Relaxed crystal structures

Na3NbO4 (P2/c), relaxed in r2SCAN:
{"group": "P2/c", "cell": {"a": 5.739, "b": 6.539, "c": 5.437, "beta": 109.4}, "sites": [["Nb", "2e", 0, 0.143, 0.25], ["Na", "2e", 0, 0.6231, 0.25], ["Na", "2f", 0.5, 0.8782, 0.25], ["Na", "2f", 0.5, 0.3821, 0.25], ["O", "4g", 0.1992, 0.1011, 0.0109], ["O", "4g", 0.2237, 0.336, 0.4595]]}

CsNbO3 (Pbcm), relaxed in r2SCAN:
{"group": "Pbcm", "cell": {"a": 5.904, "b": 11.709, "c": 6.075}, "sites": [["Cs", "4d", 0.9524, 0.3931, 0.25], ["Nb", "4d", 0.4737, 0.1588, 0.25], ["O", "4d", 0.1725, 0.1427, 0.25], ["O", "4d", 0.6064, 0.0229, 0.25], ["O", "4c", 0.5701, 0.25, 0]]}

Na3NbO4 (P2/c), relaxed in HSEsol:
{"group": "P2/c", "cell": {"a": 5.716, "b": 6.501, "c": 5.392, "beta": 109.45}, "sites": [["Nb", "2e", 0, 0.1411, 0.25], ["Na", "2e", 0, 0.6221, 0.25], ["Na", "2f", 0.5, 0.8783, 0.25], ["Na", "2f", 0.5, 0.3814, 0.25], ["O", "4g", 0.1972, 0.0999, 0.0099], ["O", "4g", 0.2232, 0.3338, 0.4573]]}

Na3NbO4 (P4122), relaxed in r2SCAN:
{"group": "P4_122", "cell": {"a": 6.501, "c": 9.098}, "sites": [["Nb", "4b", 0.5, 0.2413, 0], ["Na", "4b", 0.5, 0.7596, 0], ["Na", "4a", 0, 0.2605, 0], ["Na", "4a", 0, 0.7676, 0], ["O", "8d", 0.7211, 0.4913, 0.0298], ["O", "8d", 0.716, 0.0477, 0.9917]]}
